Relaxed structures: P-3m1 CaCd2Sb2(0001) on F-43m CdTe(111)B

4 cells of CaCd2Sb2(0001) on 4 of CdTe(111)B, with [2-1-10] along [10-1]; the film is strained by −1.1% and −1.1% in the plane and +0.8% along its normal. The learned potential PET-MAD placed the film on the substrate, for up to three pairs of terminations. DFT then relaxed up to 6 Å on each side of the interface, with the rest of the substrate held and the rest of the film rigid, and the same atoms of each slab alone.

The interface (12 Ca, 48 Cd, 24 Sb and 24 Te atoms), relaxed in r2SCAN+rVV10:
108
Lattice="9.2304 0 0 4.6152 7.9938 0 0 0 56" pbc="T T F"
Te 2.317 1.34 6.808
Te 6.928 1.641 6.782
Cd 11.536 4.221 6.76
Te 4.873 5.19 6.777
Te 8.969 5.186 6.773
Cd 9.428 7.893 6.759
Cd 13.668 7.9 6.759
Cd 6.924 1.347 9.606
Cd 4.63 5.322 9.602
Cd 9.219 5.322 9.6
Cd 2.31 1.333 9.652
Te 4.615 2.665 10.574
Te 9.23 2.665 10.574
Te 6.923 6.662 10.574
Te 11.538 6.662 10.574
Cd 4.615 2.665 13.4
Cd 9.23 2.665 13.4
Cd 6.923 6.662 13.4
Cd 11.538 6.662 13.4
Te 0 0 14.342
Te 4.615 0 14.342
Te 2.308 3.997 14.342
Te 6.923 3.997 14.342
Cd 0 0 17.169
Cd 4.615 0 17.169
Cd 2.308 3.997 17.169
Cd 6.923 3.997 17.169
Te 2.308 1.332 18.111
Te 6.923 1.332 18.111
Te 4.615 5.329 18.111
Te 9.23 5.329 18.111
Cd 2.308 1.332 20.937
Cd 6.923 1.332 20.937
Cd 4.615 5.329 20.937
Cd 9.23 5.329 20.937
Te 4.613 2.665 21.853
Te 9.229 2.663 21.903
Te 6.919 6.659 21.853
Te 11.538 6.659 21.852
Cd 4.618 2.591 24.669
Cd 9.229 2.667 24.724
Cd 6.972 6.688 24.67
Cd 11.48 6.694 24.667
Te 2.329 4.004 25.701
Te 6.898 4.002 25.706
Te 4.61 7.97 25.703
Te 9.224 7.985 25.697
Cd 4.613 5.332 27.05
Cd 9.234 7.982 28.588
Cd 9.235 0.118 28.798
Cd 7.034 3.927 28.797
Cd 11.441 3.928 28.795
Sb 2.36 1.295 29.618
Sb 6.872 1.292 29.615
Sb 9.234 5.373 29.618
Sb 4.614 5.318 29.767
Ca 4.625 2.568 31.506
Ca 9.238 2.656 31.457
Ca 7.008 6.698 31.501
Ca 11.469 6.7 31.506
Sb 2.327 3.996 33.298
Sb 6.932 3.996 33.301
Sb 4.63 7.984 33.301
Sb 9.243 7.989 33.352
Cd 2.317 1.325 34.331
Cd 6.932 1.325 34.331
Cd 4.624 5.322 34.331
Cd 9.239 5.322 34.331
Cd 2.316 3.99 36.289
Cd 6.932 3.99 36.289
Cd 4.624 7.987 36.289
Cd 9.239 7.987 36.289
Sb 2.317 1.325 37.32
Sb 6.932 1.325 37.32
Sb 4.624 5.322 37.32
Sb 9.239 5.322 37.32
Ca 4.624 2.658 39.132
Ca 9.239 2.658 39.132
Ca 6.932 6.654 39.132
Ca 11.547 6.654 39.132
Sb 2.316 3.99 40.943
Sb 6.932 3.99 40.943
Sb 4.624 7.987 40.943
Sb 9.239 7.987 40.943
Cd 2.317 1.325 41.974
Cd 6.932 1.325 41.974
Cd 4.624 5.322 41.974
Cd 9.239 5.322 41.974
Cd 2.316 3.99 43.932
Cd 6.932 3.99 43.932
Cd 4.624 7.987 43.932
Cd 9.239 7.987 43.932
Sb 2.317 1.325 44.963
Sb 6.932 1.325 44.963
Sb 4.624 5.322 44.963
Sb 9.239 5.322 44.963
Ca 4.624 2.658 46.751
Ca 9.24 2.658 46.751
Ca 6.932 6.654 46.751
Ca 11.547 6.654 46.751
Sb 2.314 3.987 48.723
Sb 6.929 3.987 48.723
Sb 4.622 7.983 48.723
Sb 9.237 7.983 48.723
Cd 2.315 1.325 49.305
Cd 6.93 1.325 49.305
Cd 4.622 5.322 49.305
Cd 9.238 5.322 49.305

The strained slab of P-3m1 CaCd2Sb2(0001) alone (12 Ca, 24 Cd and 24 Sb atoms), relaxed in r2SCAN+rVV10:
60
Lattice="9.2304 0 0 4.6152 7.9938 0 0 0 33.6" pbc="T T F"
Cd 2.313 3.987 6.627
Cd 6.929 3.987 6.626
Cd 4.621 7.984 6.627
Cd 9.237 7.983 6.625
Sb 2.311 1.32 7.222
Sb 6.925 1.32 7.222
Sb 4.617 5.317 7.223
Sb 9.233 5.317 7.223
Ca 4.623 2.654 9.165
Ca 9.238 2.654 9.165
Ca 6.93 6.651 9.165
Ca 11.545 6.651 9.166
Sb 2.321 3.989 10.973
Sb 6.936 3.989 10.973
Sb 4.629 7.986 10.973
Sb 9.244 7.986 10.973
Cd 2.316 1.321 11.992
Cd 6.931 1.321 11.992
Cd 4.623 5.318 11.992
Cd 9.239 5.318 11.992
Cd 2.316 3.986 13.95
Cd 6.931 3.986 13.95
Cd 4.623 7.983 13.95
Cd 9.238 7.983 13.95
Sb 2.316 1.322 14.981
Sb 6.931 1.322 14.981
Sb 4.623 5.319 14.981
Sb 9.238 5.319 14.981
Ca 4.623 2.654 16.793
Ca 9.238 2.654 16.793
Ca 6.931 6.651 16.793
Ca 11.546 6.651 16.793
Sb 2.316 3.986 18.604
Sb 6.931 3.986 18.604
Sb 4.623 7.983 18.604
Sb 9.238 7.983 18.604
Cd 2.316 1.321 19.635
Cd 6.931 1.321 19.635
Cd 4.623 5.318 19.635
Cd 9.239 5.318 19.635
Cd 2.316 3.986 21.593
Cd 6.931 3.986 21.593
Cd 4.623 7.983 21.593
Cd 9.238 7.983 21.593
Sb 2.316 1.322 22.624
Sb 6.931 1.322 22.624
Sb 4.623 5.319 22.624
Sb 9.238 5.319 22.624
Ca 4.623 2.654 24.413
Ca 9.239 2.654 24.413
Ca 6.931 6.651 24.413
Ca 11.546 6.651 24.413
Sb 2.313 3.983 26.384
Sb 6.929 3.983 26.384
Sb 4.621 7.98 26.384
Sb 9.236 7.98 26.384
Cd 2.314 1.321 26.966
Cd 6.929 1.321 26.966
Cd 4.622 5.318 26.966
Cd 9.237 5.318 26.966

The interface (12 Ca, 48 Cd, 24 Sb and 24 Te atoms), relaxed in r2SCAN+rVV10:
108
Lattice="9.2304 0 0 4.6152 7.9938 0 0 0 60.48" pbc="T T F"
Te 2.315 3.997 7.534
Cd 2.31 1.56 9.222
Cd 4.422 5.212 9.229
Cd 9.438 5.221 9.231
Te 6.926 6.665 9.886
Cd 6.931 1.343 10.339
Te 4.593 2.676 10.548
Te 9.264 2.684 10.546
Te 11.545 6.642 10.545
Cd 4.615 2.665 13.318
Cd 9.23 2.665 13.318
Cd 6.923 6.662 13.318
Cd 11.538 6.662 13.318
Te 0 0 14.26
Te 4.615 0 14.26
Te 2.308 3.997 14.26
Te 6.923 3.997 14.26
Cd 0 0 17.086
Cd 4.615 0 17.086
Cd 2.308 3.997 17.086
Cd 6.923 3.997 17.086
Te 2.308 1.332 18.028
Te 6.923 1.332 18.028
Te 4.615 5.329 18.028
Te 9.23 5.329 18.028
Cd 2.308 1.332 20.854
Cd 6.923 1.332 20.854
Cd 4.615 5.329 20.854
Cd 9.23 5.329 20.854
Te 4.615 2.665 21.796
Te 9.23 2.665 21.796
Te 6.923 6.662 21.796
Te 11.538 6.662 21.796
Cd 4.604 2.662 24.616
Cd 9.2 2.659 24.616
Cd 6.905 6.638 24.615
Cd 11.518 6.654 24.617
Te 6.9 3.984 25.534
Te 11.514 3.968 25.579
Te 9.192 7.992 25.581
Te 13.843 7.991 25.585
Cd 6.875 3.968 28.34
Cd 11.493 4.423 28.355
Cd 9.59 7.748 28.355
Cd 13.408 7.733 28.353
Te 6.888 1.383 29.5
Te 4.636 5.257 29.499
Te 9.114 5.268 29.485
Cd 6.847 1.237 32.487
Cd 4.514 5.277 32.487
Cd 9.173 5.273 32.479
Cd 2.226 1.261 32.618
Sb 4.536 2.597 33.237
Sb 9.141 2.598 33.252
Sb 6.839 6.581 33.255
Sb 11.452 6.59 33.323
Ca 6.841 3.925 35.119
Ca 11.457 3.931 35.135
Ca 9.153 7.921 35.136
Ca 13.76 7.92 35.136
Sb 2.228 1.262 36.979
Sb 6.842 1.265 36.977
Sb 4.538 5.257 36.977
Sb 9.148 5.258 36.977
Cd 4.529 2.591 37.988
Cd 9.144 2.591 37.988
Cd 6.837 6.588 37.988
Cd 11.452 6.588 37.988
Cd 2.221 1.259 39.946
Cd 6.836 1.259 39.946
Cd 4.529 5.256 39.946
Cd 9.144 5.256 39.946
Sb 4.529 2.591 40.977
Sb 9.144 2.591 40.977
Sb 6.837 6.588 40.977
Sb 11.452 6.588 40.977
Ca 6.836 3.923 42.788
Ca 11.452 3.923 42.788
Ca 9.144 7.92 42.788
Ca 13.759 7.92 42.788
Sb 2.221 1.259 44.6
Sb 6.836 1.259 44.6
Sb 4.529 5.256 44.6
Sb 9.144 5.256 44.6
Cd 4.529 2.591 45.631
Cd 9.144 2.591 45.631
Cd 6.837 6.588 45.631
Cd 11.452 6.588 45.631
Cd 2.221 1.259 47.589
Cd 6.836 1.259 47.589
Cd 4.529 5.256 47.589
Cd 9.144 5.256 47.589
Sb 4.529 2.591 48.62
Sb 9.144 2.591 48.62
Sb 6.837 6.588 48.62
Sb 11.452 6.588 48.62
Ca 6.837 3.923 50.408
Ca 11.452 3.923 50.408
Ca 9.145 7.92 50.408
Ca 13.76 7.92 50.408
Sb 2.219 1.255 52.38
Sb 6.834 1.255 52.38
Sb 4.527 5.252 52.38
Sb 9.142 5.252 52.38
Cd 4.527 2.591 52.962
Cd 9.143 2.591 52.962
Cd 6.835 6.588 52.962
Cd 11.45 6.588 52.962
